Relaxed structures from a DFT study of interstitial N in a stack of amorphous Al2O3 between TiN(001) electrodes with 5.2 more O per nm²

They can include metastable forms and reference structures, such as a clean host or a free molecule. Learned potentials proposed many of the starting structures, and made any amorphous part.

A periodic cell (Al68N66O114Ti65), relaxed in r2SCAN:
313
Lattice="10.79 0 0 0 10.79 0 0.1492 -0.0123 27.499" pbc="T T T"
Ti 8.841 4.169 0.034
N 0.97 0.528 0.133
N 5.153 1.31 0.144
N 9.316 2.159 0.133
N 2.665 2.964 0.14
N 6.795 3.809 0.128
N 0.173 4.598 0.09
Ti 2.297 5.016 0.073
N 4.325 5.453 0.085
N 8.484 6.338 0.103
Ti 10.625 6.84 0.079
Ti 8.062 8.462 0.061
N 7.631 10.453 0.141
N 1.837 7.145 0.23
N 5.947 7.944 0.184
N 10.121 8.832 0.184
N 3.496 9.602 0.201
N 8.875 4.219 2.125
N 9.71 0.089 2.215
Ti 0.983 0.526 2.234
N 3.073 0.902 2.205
Ti 5.148 1.324 2.211
N 7.221 1.736 2.202
Ti 9.301 2.126 2.196
N 0.586 2.563 2.189
Ti 2.681 2.962 2.216
N 4.732 3.387 2.228
Ti 6.783 3.779 2.188
Ti 0.174 4.597 2.181
N 2.248 5.044 2.183
Ti 4.331 5.453 2.226
N 6.391 5.88 2.154
Ti 8.451 6.306 2.181
N 10.545 6.718 2.19
N 3.905 7.537 2.217
Ti 5.925 7.968 2.218
N 8.045 8.389 2.175
N 1.415 9.22 2.223
Ti 3.493 9.622 2.232
N 5.561 10.04 2.204
Ti 7.631 10.481 2.225
Ti 1.871 7.141 2.254
Ti 10.136 8.844 2.262
N 0.996 0.483 4.321
N 5.15 1.32 4.321
N 9.298 2.149 4.331
N 2.663 2.974 4.324
N 6.805 3.808 4.331
Ti 8.88 4.232 4.255
N 0.167 4.64 4.333
Ti 2.246 5.042 4.295
N 4.321 5.462 4.344
Ti 6.399 5.864 4.315
N 8.465 6.298 4.316
Ti 10.533 6.712 4.302
N 1.826 7.123 4.349
N 5.979 7.952 4.327
Ti 8.051 8.367 4.296
N 10.125 8.79 4.346
Ti 1.408 9.203 4.339
N 3.491 9.614 4.332
Ti 5.573 10.032 4.345
N 7.638 10.453 4.331
Ti 9.703 0.073 4.354
Ti 3.085 0.91 4.35
Ti 7.221 1.75 4.37
Ti 0.578 2.564 4.37
Ti 4.734 3.397 4.356
Ti 3.904 7.527 4.359
Ti 1.013 0.436 6.403
Ti 5.139 1.305 6.409
Ti 2.648 2.997 6.433
N 8.88 4.222 6.355
Ti 6.013 7.965 6.42
N 8.051 8.385 6.428
Ti 10.1 8.783 6.428
Ti 3.497 9.593 6.419
Ti 7.645 10.43 6.433
N 9.716 0.06 6.49
N 3.079 0.887 6.482
N 7.228 1.734 6.493
Ti 9.299 2.182 6.484
N 0.591 2.55 6.467
N 4.727 3.387 6.478
Ti 6.862 3.821 6.516
Ti 0.128 4.654 6.491
N 2.252 5.051 6.456
Ti 4.319 5.468 6.482
N 6.403 5.876 6.477
Ti 8.474 6.27 6.461
N 10.52 6.717 6.492
Ti 1.817 7.117 6.462
N 3.919 7.533 6.489
N 1.41 9.182 6.463
N 5.568 10.027 6.472
N 0.208 4.576 8.432
N 1.029 0.434 8.494
N 5.143 1.315 8.523
Ti 0.683 2.426 8.507
N 2.658 2.957 8.507
N 6.704 3.765 8.491
N 4.346 5.484 8.534
N 8.407 6.468 8.461
N 1.847 7.123 8.453
N 6.006 7.953 8.509
N 3.499 9.594 8.501
N 7.635 10.444 8.523
Ti 7.19 1.729 8.585
N 9.346 2.058 8.563
N 10.084 8.789 8.579
Ti 3.099 0.841 8.705
Ti 4.674 3.328 8.71
Ti 6.533 5.848 8.685
Ti 10.359 6.754 8.72
Ti 3.976 7.58 8.675
Ti 2.158 5.149 8.848
Ti 1.434 9.167 8.809
Ti 5.547 10.05 8.75
Ti 9.742 10.78 8.765
Ti 7.959 8.438 8.927
N 0.267 5.166 9.642
O 7.362 1.938 10.507
Ti 9.437 2.329 10.521
O 0.541 2.549 10.491
O 6.337 5.579 10.528
O 3.992 7.353 10.549
O 1.561 8.955 10.517
O 5.437 9.975 10.543
O 9.826 0.365 10.564
O 3.078 0.936 10.622
O 4.9 3.571 10.555
O 2.685 5.193 10.602
O 8.662 4.101 10.832
Al 4.485 5.555 10.816
O 7.757 8.573 10.808
Al 6.804 3.783 10.899
O 9.799 6.899 10.878
Al 9.991 5.206 11.192
Al 1.897 1.935 11.612
Al 2.67 8.108 11.566
Al 4.298 0.171 11.775
Al 9.109 8.127 11.906
Al 6.719 9.618 11.945
Al 7.27 1.411 12.342
O 2.655 3.357 12.275
Al 2.049 5.031 12.341
O 9.07 2.03 12.432
O 3.562 9.403 12.387
O 8.188 10.553 12.44
Al 10.016 0.127 12.463
O 5.913 0.31 12.534
O 6.385 3.052 12.546
O 0.247 4.744 12.475
O 10.404 9.153 12.543
O 4.469 5.236 12.567
O 2.028 6.835 12.571
O 0.99 0.897 12.683
Al 4.486 3.302 12.73
O 4.004 1.495 12.993
O 5.997 8.562 13.254
O 8.584 7.815 13.579
Al 4.354 8.775 13.842
Al 9.29 2.518 14.124
O 8.95 4.301 14.238
Al 10.41 8.373 14.173
O 10.032 0.561 14.293
Al 10.803 4.683 14.328
O 1.961 4.98 14.331
Al 4.815 5.641 14.354
O 3.826 7.194 14.438
O 1.456 8.656 14.427
Al 0.958 1.286 14.487
O 0.169 2.877 14.532
O 4.425 3.854 14.535
O 6.542 6.137 14.535
O 10.709 6.582 14.453
Al 1.954 6.889 14.457
Al 7.085 7.995 14.558
Al 4.013 1.07 14.714
O 2.556 2.023 14.94
O 7.982 1.647 14.966
O 3.824 10.083 14.953
Al 2.811 3.708 15.279
Al 7.832 5.168 15.26
O 7.377 9.753 15.335
Al 8.835 10.728 15.422
O 9.855 9.102 15.701
Al 2.246 9.562 15.673
O 1.319 0.209 15.909
O 5.211 1.495 15.94
Al 6.753 2.3 15.971
O 1.524 6.854 16.226
O 6.086 7.991 16.215
O 6.984 3.998 16.263
O 10.707 4.723 16.336
O 8.689 6.345 16.319
Al 10.54 6.468 16.281
O 4.377 5.553 16.505
O 2.353 3.724 17.028
Al 6.904 9.387 17.001
Al 5.461 6.696 17.179
O 2.779 8.838 17.218
O 8.881 0.132 17.262
Al 0.61 3.66 17.512
Al 9.795 9.263 17.482
O 10.802 1.991 17.562
Al 1.312 0.718 17.652
O 6.971 1.925 17.731
O 3.287 0.884 17.817
Al 5.096 1.45 17.826
Al 1.716 7.449 17.833
Al 3.615 4.709 17.893
O 10.516 7.482 17.858
Al 8.283 6.753 18.003
O 8.146 8.529 17.964
O 0.547 9.912 18.041
O 5.665 10.215 18.027
Al 6.869 3.866 18.141
O 6.739 5.877 18.141
O 4.872 3.354 18.167
Al 4.131 9.261 18.217
Al 8.999 1.7 18.274
O 8.725 3.558 18.371
O 2.361 5.914 18.499
O 4.714 7.602 18.506
O 0.378 3.989 19.32
O 9.181 6.176 19.477
O 1.469 0.74 19.554
Al 3.201 1.036 19.614
O 1.435 7.878 19.638
O 5.029 1.289 19.75
Al 9.452 4.423 19.7
O 4.324 5.281 19.786
Al 0.939 9.809 19.791
O 3.726 9.918 19.82
O 6.624 3.798 19.9
Al 10.444 7.44 19.896
O 9.202 1.25 20.038
Al 4.859 3.363 20.136
Al 5.278 6.899 20.102
O 9.993 9.221 20.09
O 3.064 2.787 20.176
Al 2.762 6.295 20.18
Al 5.648 10.317 20.235
O 6.209 8.527 20.376
Al 1.528 3.491 20.618
Al 8.83 10.348 21.009
O 3.754 7.476 21.094
O 7.101 0.17 21.176
O 1.864 5.153 21.207
O 8.914 3.907 21.323
O 6.543 6.206 21.274
O 1.666 9.796 21.427
Al 6.907 4.393 21.53
Al 9.641 2.13 21.642
O 10.643 6.865 21.637
Al 3.388 9.182 21.613
O 0.562 2.678 21.845
Al 6.971 7.86 21.812
O 5.344 3.464 21.921
O 4.897 10.105 21.93
O 8.486 8.707 22.038
O 9.89 0.336 22.253
Al 0.933 5.772 22.533
Al 6.035 0.408 22.68
Al 0.662 10.458 22.736
Al 9.748 7.803 22.865
O 7.287 4.635 23.278
O 4.723 1.379 23.436
O 9.037 2.452 23.392
O 1.634 0.927 23.522
Al 4.503 3.327 23.53
O 2.761 3.522 23.452
O 6.414 7.743 23.51
O 0.229 8.879 23.492
O 3.04 9.438 23.474
Al 1.245 2.719 23.605
Al 9.013 4.323 23.632
O 0.145 4.571 23.602
O 2.005 6.724 23.569
O 9.017 6.452 23.716
O 4.686 5.287 23.795
O 7.337 10.634 23.795
Al 3.304 0.381 23.982
Al 6.284 5.955 23.961
Al 1.828 8.374 24.212
Al 8.54 1.073 24.423
Al 3.24 5.853 24.556
Al 6.961 9.051 24.628
O 0.69 2.864 25.426
O 4.874 3.307 25.397
O 9.722 0.244 25.45
O 9.205 4.526 25.507
Al 0.334 4.755 25.492
Al 8.755 6.464 25.504
O 3.782 7.286 25.509
O 7.459 1.809 25.6
O 6.907 6.013 25.61
O 8.235 8.287 25.612
O 5.68 9.714 25.61
O 3.256 0.75 25.669
O 2.139 5.08 25.689
O 10.635 6.554 25.748
O 1.579 9.087 25.748
Ti 4.889 3.35 27.103
Ti 9.861 0.084 27.203
Ti 0.752 2.494 27.248
Ti 7.337 1.713 27.32
Ti 3.991 7.526 27.252
Ti 5.66 9.987 27.345
Ti 3.242 0.893 27.378
Ti 6.479 5.89 27.453
Ti 1.566 9.247 27.459

A periodic cell (Al68N66O114Ti65), relaxed in r2SCAN:
313
Lattice="10.79 0 0 0 10.79 0 0.1492 -0.0123 27.499" pbc="T T T"
Ti 8.844 4.145 0.007
N 0.987 0.517 0.126
N 5.168 1.297 0.143
N 9.327 2.151 0.119
N 2.684 2.955 0.13
N 6.815 3.801 0.124
N 0.185 4.592 0.081
Ti 2.323 5.003 0.058
N 4.343 5.441 0.082
N 8.497 6.329 0.1
Ti 10.639 6.827 0.07
Ti 8.074 8.463 0.055
N 7.646 10.441 0.133
N 1.852 7.137 0.221
N 5.962 7.936 0.184
N 10.137 8.822 0.176
N 3.511 9.593 0.199
N 8.892 4.21 2.12
N 9.727 0.076 2.199
Ti 0.996 0.507 2.225
N 3.093 0.889 2.202
Ti 5.168 1.315 2.2
N 7.237 1.725 2.19
Ti 9.317 2.115 2.194
N 0.604 2.549 2.164
Ti 2.71 2.946 2.209
N 4.752 3.374 2.215
Ti 6.797 3.767 2.201
Ti 0.196 4.584 2.174
N 2.269 5.032 2.162
Ti 4.347 5.44 2.222
N 6.41 5.871 2.153
Ti 8.475 6.296 2.172
N 10.562 6.711 2.168
Ti 1.884 7.132 2.236
N 3.922 7.528 2.214
Ti 5.955 7.958 2.214
N 8.063 8.376 2.169
Ti 10.146 8.83 2.247
N 1.433 9.21 2.223
Ti 3.512 9.616 2.233
N 5.579 10.029 2.202
Ti 7.649 10.468 2.228
Ti 9.729 0.065 4.333
N 1.014 0.473 4.316
Ti 3.093 0.892 4.346
N 5.174 1.305 4.321
Ti 7.256 1.731 4.34
N 9.317 2.136 4.319
Ti 0.593 2.537 4.327
N 2.679 2.959 4.313
Ti 4.769 3.38 4.35
N 6.827 3.797 4.325
Ti 8.89 4.22 4.272
N 0.185 4.622 4.278
Ti 2.271 5.029 4.273
N 4.343 5.449 4.327
Ti 6.418 5.862 4.312
N 8.487 6.287 4.314
Ti 10.554 6.702 4.269
N 1.848 7.112 4.333
N 5.999 7.945 4.325
Ti 8.076 8.355 4.294
N 10.145 8.78 4.349
Ti 1.425 9.189 4.348
N 3.51 9.603 4.325
Ti 5.584 10.021 4.349
N 7.66 10.438 4.334
Ti 3.928 7.524 4.354
Ti 0.998 0.457 6.394
Ti 5.18 1.295 6.421
Ti 2.673 2.965 6.412
Ti 0.185 4.647 6.36
N 2.269 5.025 6.425
Ti 4.316 5.455 6.438
N 10.559 6.687 6.384
Ti 6.045 7.954 6.415
Ti 3.529 9.594 6.399
Ti 7.684 10.425 6.437
N 9.738 0.048 6.455
N 3.097 0.879 6.473
N 7.257 1.72 6.481
Ti 9.328 2.134 6.463
N 0.607 2.532 6.463
N 4.756 3.377 6.484
Ti 6.851 3.807 6.459
N 8.905 4.223 6.46
N 6.415 5.871 6.455
Ti 8.53 6.309 6.473
Ti 1.798 7.069 6.454
N 3.935 7.528 6.472
N 8.079 8.361 6.472
Ti 10.118 8.731 6.489
N 1.431 9.175 6.498
N 5.594 10.017 6.479
N 0.264 4.459 8.354
N 1.911 7.056 8.418
N 1.051 0.436 8.499
N 5.158 1.31 8.49
N 9.342 2.131 8.485
N 2.689 2.934 8.496
N 6.853 3.809 8.505
N 4.311 5.456 8.503
N 8.39 6.315 8.491
N 6.026 7.951 8.514
N 3.507 9.594 8.517
Ti 3.947 7.549 8.647
N 10.1 8.78 8.561
Ti 1.516 9.252 8.614
N 7.663 10.432 8.554
Ti 3.11 0.872 8.686
Ti 7.292 1.694 8.697
Ti 0.642 2.412 8.674
Ti 4.69 3.316 8.662
Ti 6.444 5.899 8.685
Ti 5.562 10.029 8.741
Ti 8.993 4.388 8.77
Ti 2.191 5.093 8.793
Ti 9.77 0.043 8.919
Ti 7.977 8.406 8.929
N 10.773 5.189 9.489
Ti 10.761 7.168 9.61
O 1.333 8.55 10.366
O 7.171 1.918 10.482
O 4.855 3.591 10.509
O 6.27 5.593 10.503
O 3.938 7.321 10.526
O 5.441 9.979 10.543
O 10.004 0.154 10.595
O 3.071 0.922 10.605
O 0.592 2.628 10.575
O 8.571 4.119 10.615
O 2.581 5.181 10.56
Al 4.427 5.537 10.813
O 7.76 8.585 10.834
Al 6.748 3.774 10.851
O 9.88 7.009 11.081
Al 10.019 3.508 11.472
Al 2.587 8.059 11.512
Al 4.311 0.172 11.743
Al 1.971 1.929 11.664
Al 6.723 9.686 11.941
Al 9.054 8.202 12.023
Al 7.306 1.492 12.26
O 2.675 3.404 12.276
Al 1.903 5.005 12.319
O 3.481 9.39 12.299
Al 10.047 0.185 12.441
O 9.126 2.237 12.434
O 8.208 10.666 12.392
O 5.919 0.377 12.521
O 6.371 3.105 12.528
O 0.164 4.556 12.503
O 4.495 5.253 12.552
O 1.961 6.798 12.558
O 10.378 9.203 12.634
O 1.001 0.939 12.726
Al 4.486 3.339 12.736
O 3.948 1.498 12.949
O 5.962 8.625 13.25
O 8.534 7.888 13.668
Al 4.286 8.779 13.771
Al 9.272 2.498 14.207
Al 10.393 8.39 14.227
O 9.994 0.61 14.297
O 8.918 4.287 14.316
O 1.904 4.978 14.331
Al 4.798 5.662 14.327
Al 10.751 4.679 14.371
O 3.792 7.199 14.4
O 1.444 8.646 14.437
Al 0.942 1.303 14.525
O 4.403 3.878 14.533
O 10.668 6.584 14.47
Al 1.919 6.876 14.457
O 0.145 2.879 14.646
O 6.509 6.174 14.56
Al 7.015 8.045 14.591
Al 3.997 1.075 14.683
O 2.551 2.034 14.932
O 3.789 10.089 14.894
O 7.951 1.647 15.014
Al 2.784 3.721 15.274
Al 7.795 5.193 15.288
O 7.348 9.78 15.37
Al 8.816 10.742 15.447
O 9.849 9.14 15.739
Al 2.237 9.568 15.668
O 1.311 0.215 15.921
O 5.172 1.5 15.935
Al 6.71 2.315 15.984
O 1.501 6.857 16.231
O 6.051 8.019 16.248
O 6.937 4.016 16.282
Al 10.513 6.478 16.308
O 10.677 4.743 16.381
O 8.661 6.36 16.351
O 4.34 5.57 16.512
O 2.332 3.726 17.025
Al 6.889 9.405 17.033
Al 5.427 6.705 17.188
O 2.776 8.843 17.208
O 8.863 0.144 17.294
Al 0.595 3.663 17.523
Al 9.783 9.279 17.52
O 10.792 1.992 17.585
Al 1.305 0.723 17.669
O 6.925 1.934 17.739
O 3.263 0.891 17.834
Al 5.063 1.464 17.834
Al 1.709 7.453 17.835
Al 3.588 4.713 17.895
O 10.509 7.497 17.877
Al 8.246 6.764 18.028
O 8.13 8.541 17.991
O 0.548 9.917 18.054
O 5.646 10.219 18.062
O 4.84 3.36 18.177
Al 6.843 3.864 18.152
O 6.702 5.894 18.166
Al 4.111 9.259 18.231
Al 8.998 1.707 18.292
O 8.702 3.555 18.382
O 2.337 5.911 18.508
O 4.676 7.6 18.522
O 0.359 3.99 19.333
O 9.163 6.181 19.485
O 1.453 0.746 19.577
Al 3.185 1.039 19.634
O 1.433 7.883 19.643
Al 9.435 4.427 19.705
O 5.007 1.293 19.762
O 4.306 5.282 19.798
Al 0.937 9.81 19.803
O 3.7 9.92 19.829
O 6.605 3.801 19.908
Al 10.438 7.441 19.892
O 9.194 1.255 20.053
Al 4.837 3.371 20.146
Al 5.267 6.891 20.107
O 9.984 9.226 20.088
O 3.047 2.792 20.188
Al 2.75 6.298 20.186
Al 5.638 10.318 20.228
O 6.197 8.521 20.375
Al 1.513 3.494 20.628
Al 8.82 10.348 21.012
O 3.745 7.473 21.107
O 7.092 0.165 21.172
O 1.855 5.154 21.214
O 8.905 3.912 21.333
O 6.531 6.203 21.283
O 1.653 9.79 21.441
Al 6.894 4.391 21.538
Al 9.633 2.131 21.649
O 10.64 6.868 21.637
Al 3.381 9.178 21.617
Al 6.958 7.858 21.812
O 0.553 2.673 21.855
O 5.335 3.463 21.927
O 4.892 10.1 21.928
O 8.477 8.702 22.037
O 9.876 0.333 22.264
Al 0.927 5.775 22.538
Al 6.031 0.402 22.677
Al 0.648 10.457 22.744
Al 9.738 7.799 22.864
O 7.281 4.628 23.284
O 4.721 1.372 23.434
O 9.032 2.452 23.395
O 1.628 0.918 23.528
Al 4.501 3.32 23.535
O 2.761 3.508 23.453
O 6.413 7.739 23.513
O 0.215 8.876 23.499
O 3.039 9.432 23.476
Al 1.244 2.71 23.609
Al 9.011 4.324 23.622
O 0.144 4.57 23.604
O 2.003 6.726 23.572
O 9.016 6.44 23.713
O 4.685 5.282 23.797
O 7.336 10.628 23.791
Al 3.303 0.374 23.977
Al 6.282 5.952 23.964
Al 1.816 8.376 24.204
Al 8.544 1.065 24.417
Al 3.245 5.863 24.554
Al 6.966 9.046 24.625
O 9.731 0.237 25.442
O 0.697 2.86 25.427
O 4.889 3.298 25.395
O 9.206 4.515 25.51
Al 0.344 4.746 25.49
Al 8.762 6.46 25.502
O 3.806 7.28 25.512
O 7.466 1.796 25.601
O 6.915 6.008 25.611
O 8.245 8.281 25.607
O 5.688 9.706 25.611
O 3.267 0.741 25.666
O 2.15 5.075 25.681
O 10.641 6.544 25.736
O 1.59 9.081 25.744
Ti 4.91 3.339 27.1
Ti 9.877 0.079 27.195
Ti 7.355 1.697 27.322
Ti 0.766 2.489 27.254
Ti 4.012 7.52 27.252
Ti 5.672 9.978 27.344
Ti 3.254 0.883 27.372
Ti 6.497 5.879 27.453
Ti 1.582 9.237 27.455

A periodic cell (Al68N66O114Ti65), relaxed in r2SCAN:
313
Lattice="10.79 0 0 0 10.79 0 0.1492 -0.0123 27.499" pbc="T T T"
Ti 8.829 4.14 0.019
N 0.972 0.51 0.132
N 5.152 1.29 0.148
N 9.314 2.144 0.124
N 2.668 2.949 0.139
N 6.798 3.795 0.13
N 0.17 4.585 0.09
Ti 2.31 4.997 0.066
N 4.325 5.435 0.089
N 8.483 6.323 0.101
Ti 10.623 6.817 0.08
Ti 8.06 8.456 0.067
N 7.63 10.436 0.135
N 1.838 7.129 0.232
N 5.944 7.93 0.189
N 10.123 8.814 0.18
N 3.495 9.585 0.206
N 8.876 4.203 2.126
N 9.711 0.068 2.203
Ti 0.983 0.498 2.232
N 3.075 0.879 2.209
Ti 5.148 1.307 2.209
N 7.221 1.717 2.193
Ti 9.304 2.11 2.198
N 0.589 2.541 2.175
Ti 2.69 2.937 2.22
N 4.735 3.365 2.225
Ti 6.784 3.758 2.207
Ti 0.176 4.576 2.186
N 2.252 5.022 2.177
Ti 4.335 5.43 2.233
N 6.392 5.864 2.156
Ti 8.456 6.288 2.176
N 10.546 6.703 2.175
Ti 1.866 7.125 2.249
N 3.905 7.519 2.225
Ti 5.935 7.95 2.219
N 8.047 8.369 2.173
Ti 10.131 8.822 2.245
N 1.415 9.201 2.229
Ti 3.495 9.605 2.239
N 5.561 10.019 2.208
Ti 7.631 10.46 2.233
Ti 9.709 0.058 4.335
N 0.995 0.46 4.323
N 5.158 1.29 4.324
Ti 7.24 1.719 4.342
N 9.301 2.128 4.323
Ti 0.576 2.53 4.343
N 2.664 2.944 4.317
N 6.81 3.788 4.332
Ti 8.877 4.212 4.277
N 0.168 4.613 4.302
Ti 2.253 5.018 4.301
N 4.326 5.439 4.333
Ti 6.398 5.855 4.309
N 8.468 6.278 4.319
Ti 10.537 6.686 4.272
N 1.827 7.1 4.348
N 5.982 7.935 4.33
Ti 8.064 8.348 4.293
N 3.488 9.589 4.336
N 7.643 10.429 4.336
Ti 3.077 0.874 4.357
Ti 4.75 3.367 4.359
Ti 3.903 7.514 4.372
N 10.124 8.768 4.352
Ti 1.398 9.171 4.355
Ti 5.572 10.007 4.353
N 9.715 0.048 6.442
Ti 0.977 0.422 6.409
Ti 5.165 1.27 6.418
Ti 2.666 2.92 6.41
Ti 0.155 4.645 6.391
N 2.257 5.009 6.447
Ti 4.322 5.442 6.426
N 10.529 6.679 6.375
Ti 6.024 7.949 6.425
Ti 3.496 9.578 6.422
Ti 7.673 10.421 6.432
N 3.077 0.849 6.487
N 7.241 1.708 6.482
Ti 9.311 2.132 6.472
N 0.592 2.522 6.476
N 4.744 3.355 6.491
Ti 6.833 3.795 6.468
N 8.892 4.218 6.476
N 6.388 5.861 6.45
Ti 8.506 6.297 6.49
Ti 1.753 7.072 6.475
N 3.911 7.513 6.49
N 8.058 8.356 6.483
Ti 10.098 8.718 6.529
N 1.397 9.147 6.512
N 5.575 10.001 6.481
N 0.282 4.473 8.425
N 1.028 0.403 8.512
N 5.147 1.277 8.499
N 9.329 2.129 8.476
N 2.683 2.897 8.494
N 6.819 3.795 8.516
N 4.299 5.433 8.52
N 8.307 6.293 8.457
N 1.866 7.018 8.469
N 6.014 7.94 8.506
N 10.074 8.857 8.523
N 3.477 9.558 8.524
Ti 0.638 2.411 8.634
Ti 2.288 5.045 8.612
Ti 3.928 7.59 8.616
N 7.656 10.424 8.554
Ti 3.084 0.793 8.676
Ti 7.274 1.68 8.684
Ti 4.685 3.253 8.653
Ti 6.407 5.907 8.684
Ti 1.333 9.126 8.666
Ti 5.582 10.004 8.746
Ti 8.983 4.42 8.768
Ti 9.753 0.067 8.919
Ti 8.077 8.396 8.889
N 10.655 5.173 9.523
O 7.177 1.929 10.469
O 4.81 3.581 10.515
O 2.395 5.22 10.508
O 6.223 5.586 10.515
Ti 0.699 6.67 10.486
O 3.963 7.305 10.532
O 1.445 8.557 10.476
O 5.448 9.946 10.545
O 10.016 0.164 10.599
O 3.086 0.897 10.619
O 0.566 2.621 10.551
O 8.552 4.139 10.624
Al 4.379 5.51 10.73
Al 6.738 3.782 10.812
O 7.817 8.586 10.814
O 9.935 6.95 11.152
Al 10.037 3.555 11.443
Al 1.91 1.897 11.577
Al 2.77 8.142 11.563
Al 4.359 0.21 11.748
Al 6.771 9.698 11.907
Al 9.09 8.199 11.995
Al 7.351 1.519 12.233
O 2.691 3.302 12.236
Al 10.071 0.185 12.43
O 9.147 2.272 12.419
Al 2.096 4.943 12.378
O 1.877 6.816 12.4
O 3.565 9.453 12.376
O 8.245 10.68 12.404
O 5.981 0.401 12.457
O 6.371 3.138 12.504
O 0.258 4.597 12.454
O 4.259 5.249 12.499
O 10.401 9.208 12.622
O 1.022 0.922 12.716
Al 4.495 3.277 12.704
O 4.037 1.48 13.014
O 6.008 8.649 13.245
O 8.571 7.881 13.652
Al 4.363 8.825 13.833
Al 9.296 2.51 14.187
Al 10.397 8.409 14.21
O 10.016 0.635 14.294
O 8.943 4.31 14.278
Al 10.772 4.698 14.321
O 1.969 5.011 14.304
Al 4.781 5.671 14.266
O 3.77 7.215 14.309
O 10.711 6.596 14.437
O 1.463 8.661 14.412
Al 0.969 1.326 14.504
O 4.432 3.897 14.494
O 6.498 6.168 14.491
Al 1.901 6.9 14.453
O 0.177 2.909 14.59
Al 7.057 8.047 14.568
Al 4.005 1.084 14.728
O 2.569 2.066 14.945
O 7.974 1.667 15.008
O 3.818 10.095 14.96
Al 7.793 5.197 15.24
Al 2.835 3.748 15.293
O 7.37 9.784 15.356
Al 8.832 10.761 15.435
O 9.867 9.152 15.726
Al 2.237 9.572 15.672
O 1.327 0.23 15.903
O 5.192 1.521 15.951
Al 6.732 2.328 15.981
O 1.503 6.879 16.221
O 6.044 8.017 16.196
O 6.951 4.03 16.258
O 10.698 4.753 16.347
O 8.662 6.373 16.301
Al 10.515 6.486 16.283
O 4.326 5.585 16.494
O 2.343 3.751 17.027
Al 6.879 9.405 17.007
Al 5.434 6.709 17.165
O 2.774 8.845 17.211
O 8.874 0.154 17.283
Al 0.599 3.678 17.512
Al 9.778 9.29 17.511
O 10.796 2.007 17.562
Al 1.306 0.735 17.655
O 6.949 1.951 17.738
O 3.269 0.903 17.821
Al 5.079 1.473 17.835
Al 1.692 7.47 17.834
Al 3.596 4.736 17.906
O 10.493 7.498 17.854
Al 8.266 6.766 17.996
O 8.12 8.541 17.958
O 0.553 9.922 18.035
O 5.645 10.232 18.029
Al 6.852 3.887 18.14
O 6.718 5.895 18.124
O 4.852 3.376 18.166
Al 4.115 9.273 18.223
Al 8.988 1.721 18.282
O 8.712 3.577 18.366
O 2.336 5.937 18.5
O 4.705 7.617 18.502
O 0.364 4.001 19.322
O 9.162 6.188 19.472
O 1.452 0.755 19.559
Al 3.185 1.05 19.62
O 1.411 7.894 19.638
Al 9.439 4.435 19.701
O 5.013 1.303 19.751
O 4.301 5.298 19.778
Al 0.925 9.823 19.792
O 3.706 9.933 19.821
O 6.607 3.818 19.897
Al 10.423 7.451 19.902
O 9.186 1.266 20.041
Al 4.843 3.378 20.139
Al 5.26 6.913 20.102
O 9.967 9.238 20.061
O 3.049 2.802 20.175
Al 2.738 6.31 20.184
Al 5.632 10.33 20.242
O 6.192 8.539 20.38
Al 1.512 3.5 20.625
Al 8.813 10.356 21.009
O 3.735 7.489 21.089
O 7.087 0.176 21.18
O 1.847 5.163 21.209
O 8.901 3.916 21.322
O 6.527 6.215 21.264
O 1.646 9.802 21.427
Al 6.893 4.403 21.531
Al 9.627 2.137 21.646
O 10.631 6.873 21.639
Al 3.37 9.192 21.617
O 0.548 2.681 21.847
Al 6.958 7.863 21.812
O 5.33 3.474 21.918
O 4.881 10.115 21.93
O 8.48 8.705 22.028
O 9.881 0.337 22.247
Al 0.918 5.775 22.541
Al 6.026 0.407 22.691
Al 0.648 10.461 22.743
Al 9.733 7.803 22.874
O 7.275 4.64 23.276
O 4.714 1.382 23.436
O 9.019 2.452 23.391
O 2.753 3.519 23.444
O 1.625 0.928 23.522
Al 4.494 3.33 23.533
O 6.41 7.742 23.511
O 0.216 8.88 23.495
O 3.025 9.439 23.471
Al 1.236 2.72 23.611
Al 9.001 4.324 23.635
O 0.136 4.567 23.604
O 1.997 6.726 23.572
O 9.011 6.444 23.718
O 4.677 5.288 23.794
O 7.331 10.628 23.797
Al 3.295 0.383 23.983
Al 6.273 5.955 23.973
Al 1.814 8.375 24.212
Al 8.53 1.072 24.432
Al 3.234 5.857 24.56
Al 6.957 9.046 24.637
O 9.719 0.239 25.445
O 0.687 2.859 25.428
O 4.871 3.304 25.396
O 9.195 4.511 25.511
Al 0.331 4.743 25.499
Al 8.751 6.459 25.511
O 3.787 7.278 25.515
O 7.448 1.801 25.607
O 6.905 6.006 25.615
O 8.234 8.279 25.61
O 5.672 9.704 25.613
O 3.253 0.74 25.671
O 2.139 5.071 25.688
O 10.631 6.539 25.742
O 1.579 9.079 25.749
Ti 4.894 3.336 27.104
Ti 9.862 0.075 27.201
Ti 7.337 1.691 27.331
Ti 0.752 2.482 27.259
Ti 3.996 7.512 27.259
Ti 5.656 9.971 27.35
Ti 3.24 0.877 27.38
Ti 6.484 5.872 27.466
Ti 1.566 9.229 27.463
